Relaxed structures: Pm-3m MgAg(100) on Pnma SrY2O4(001)

3 cells of MgAg(100) on 1 of SrY2O4(001), with [010] along [010]; the film is strained by +3.6% and +1.8% in the plane and −3.3% along its normal. The learned potential PET-MAD placed the film on the substrate, for up to three pairs of terminations. DFT then relaxed up to 6 Å on each side of the interface, with the rest of the substrate held and the rest of the film rigid, and the same atoms of each slab alone.

The interface (12 Ag, 12 Mg, 32 O, 8 Sr and 16 Y atoms), relaxed in r2SCAN+rVV10:
80
Lattice="3.4038 0 0 0 10.0304 0 0 0 50.4" pbc="T T F"
O 0.852 9.714 7.55
O 2.553 2.806 8.136
Sr 0.849 7.52 8.304
Y 2.554 0.623 8.478
Y 0.851 3.994 8.689
O 2.548 5.667 8.785
O 2.552 8.536 9.807
O 0.85 1.187 10.172
O 0.85 4.256 10.835
Y 2.552 5.8 11.232
Y 0.851 9.237 11.242
Sr 2.552 2.4 11.624
O 0.849 7.079 12.035
O 2.553 9.882 12.476
O 2.553 4.866 13.274
O 0.851 2.122 13.76
Sr 2.553 7.5 14.064
Y 2.553 0.778 14.518
Y 0.851 4.243 14.533
O 0.851 9.28 14.925
O 0.851 6.284 15.615
O 2.553 3.746 16.08
O 2.553 0.751 16.77
Y 2.553 5.788 17.162
Y 0.851 9.252 17.177
Sr 0.851 2.53 17.631
O 2.553 7.908 17.935
O 0.851 5.164 18.421
O 0.851 0.149 19.218
O 2.553 2.893 19.704
Sr 0.851 7.545 20.008
Y 2.553 0.772 20.477
Y 0.851 4.237 20.462
O 2.553 5.766 20.869
O 2.553 8.762 21.559
O 0.851 1.269 22.024
O 0.851 4.264 22.714
Y 2.553 5.794 23.121
Y 0.851 9.258 23.106
Sr 2.553 2.485 23.575
O 0.851 7.137 23.879
O 2.553 9.882 24.365
O 2.582 4.868 25.14
O 0.841 2.095 25.652
Sr 2.559 7.48 25.962
Y 2.527 0.76 26.41
Y 0.886 4.243 26.384
O 0.817 9.252 26.854
O 0.912 6.257 27.498
O 2.595 3.716 27.881
O 2.485 0.704 28.679
Y 2.687 5.745 29.061
Y 0.757 9.193 29.086
Sr 0.822 2.554 29.368
O 2.447 7.892 29.757
O 1.025 4.847 30.161
Mg 2.162 7.864 31.868
Mg 1.713 4.568 32.031
Mg 2.058 1.054 32.167
Ag 0.227 2.838 33.522
Ag 0.363 9.386 33.536
Ag 0.237 6.254 33.557
Mg 1.973 4.502 35.128
Mg 1.989 1.128 35.163
Mg 1.996 7.838 35.176
Ag 0.289 2.817 36.758
Ag 0.289 6.161 36.758
Ag 0.289 9.504 36.758
Mg 1.99 1.146 38.348
Mg 1.99 4.489 38.348
Mg 1.99 7.833 38.348
Ag 0.287 2.818 39.907
Ag 0.287 6.162 39.907
Ag 0.287 9.505 39.907
Mg 1.99 1.144 41.525
Mg 1.99 4.488 41.525
Mg 1.99 7.831 41.525
Ag 0.287 2.817 42.97
Ag 0.287 6.161 42.97
Ag 0.287 9.504 42.97

The strained slab of Pm-3m MgAg(100) alone (12 Ag and 12 Mg atoms), relaxed in r2SCAN+rVV10:
24
Lattice="3.4038 0 0 0 10.0304 0 0 0 24" pbc="T T F"
Mg 2.028 1.107 6.526
Mg 2.028 4.45 6.526
Mg 2.028 7.793 6.525
Ag 0.326 2.778 7.996
Ag 0.326 6.123 7.996
Ag 0.326 9.464 7.994
Mg 2.028 1.106 9.617
Mg 2.028 4.45 9.618
Mg 2.028 7.794 9.617
Ag 0.326 2.778 11.228
Ag 0.326 6.122 11.228
Ag 0.326 9.465 11.228
Mg 2.028 1.106 12.817
Mg 2.028 4.45 12.817
Mg 2.028 7.793 12.817
Ag 0.325 2.779 14.377
Ag 0.325 6.122 14.377
Ag 0.325 9.466 14.377
Mg 2.027 1.105 15.995
Mg 2.027 4.449 15.995
Mg 2.027 7.792 15.995
Ag 0.325 2.778 17.44
Ag 0.325 6.121 17.44
Ag 0.325 9.465 17.44

The interface (12 Ag, 12 Mg, 32 O, 8 Sr and 16 Y atoms), relaxed in r2SCAN+rVV10:
80
Lattice="3.4038 0 0 0 10.0304 0 0 0 50.4" pbc="T T F"
O 0.852 9.714 7.627
O 2.553 2.806 8.214
Sr 0.849 7.52 8.382
Y 2.554 0.623 8.555
Y 0.851 3.994 8.766
O 2.548 5.667 8.862
O 2.552 8.536 9.884
O 0.85 1.187 10.249
O 0.85 4.256 10.912
Y 2.552 5.8 11.309
Y 0.851 9.237 11.32
Sr 2.552 2.4 11.702
O 0.849 7.079 12.112
O 2.553 9.882 12.554
O 2.553 4.866 13.352
O 0.851 2.122 13.837
Sr 2.553 7.5 14.142
Y 2.553 0.778 14.596
Y 0.851 4.243 14.61
O 0.851 9.28 15.002
O 0.851 6.284 15.692
O 2.553 3.746 16.157
O 2.553 0.751 16.847
Y 2.553 5.788 17.239
Y 0.851 9.252 17.254
Sr 0.851 2.53 17.708
O 2.553 7.908 18.012
O 0.851 5.164 18.498
O 0.851 0.149 19.296
O 2.553 2.893 19.781
Sr 0.851 7.545 20.086
Y 0.851 4.237 20.54
Y 2.553 0.772 20.554
O 2.553 5.766 20.947
O 2.553 8.762 21.637
O 0.851 1.269 22.101
O 0.851 4.264 22.791
Y 2.553 5.794 23.198
Y 0.851 9.258 23.184
Sr 2.553 2.485 23.652
O 0.851 7.137 23.957
O 2.553 9.882 24.442
O 2.552 4.833 25.193
O 0.85 2.082 25.715
Sr 2.552 7.481 26.065
Y 0.85 4.231 26.436
Y 2.552 0.773 26.486
O 0.85 9.278 26.93
O 0.85 6.211 27.521
O 2.552 3.687 27.95
O 2.552 0.751 28.799
Y 2.552 5.733 29.101
Y 0.85 9.207 29.137
Sr 0.85 2.58 29.449
O 2.552 7.895 29.527
O 0.85 4.882 30.237
Ag 2.549 0.974 31.929
Ag 2.55 7.966 31.905
Ag 2.549 4.199 31.975
Mg 0.847 6.095 33.295
Mg 0.847 2.628 33.431
Mg 0.848 9.43 33.458
Ag 2.549 4.417 34.931
Ag 2.549 7.693 34.961
Ag 2.549 1.021 35.074
Mg 0.847 2.704 36.583
Mg 0.847 6.047 36.583
Mg 0.847 9.391 36.583
Ag 2.549 1.032 38.172
Ag 2.549 4.376 38.172
Ag 2.549 7.719 38.172
Mg 0.848 2.704 39.712
Mg 0.848 6.047 39.712
Mg 0.848 9.391 39.712
Ag 2.55 1.032 41.338
Ag 2.55 4.375 41.338
Ag 2.55 7.719 41.338
Mg 0.847 2.703 42.823
Mg 0.847 6.047 42.823
Mg 0.847 9.39 42.823

The strained slab of Pm-3m MgAg(100) alone (12 Ag and 12 Mg atoms), relaxed in r2SCAN+rVV10:
24
Lattice="3.4038 0 0 0 10.0304 0 0 0 24" pbc="T T F"
Ag 2.548 1.023 6.566
Ag 2.548 4.366 6.569
Ag 2.548 7.691 6.565
Mg 0.846 2.689 8.02
Mg 0.847 6.032 8.024
Mg 0.845 9.37 8.013
Ag 2.549 1.017 9.635
Ag 2.545 4.362 9.636
Ag 2.549 7.706 9.639
Mg 0.846 2.689 11.195
Mg 0.846 6.032 11.195
Mg 0.846 9.376 11.195
Ag 2.548 1.017 12.784
Ag 2.548 4.361 12.784
Ag 2.548 7.704 12.784
Mg 0.848 2.689 14.324
Mg 0.848 6.032 14.324
Mg 0.848 9.376 14.324
Ag 2.549 1.017 15.95
Ag 2.549 4.36 15.95
Ag 2.549 7.704 15.95
Mg 0.847 2.688 17.435
Mg 0.847 6.032 17.435
Mg 0.847 9.375 17.435
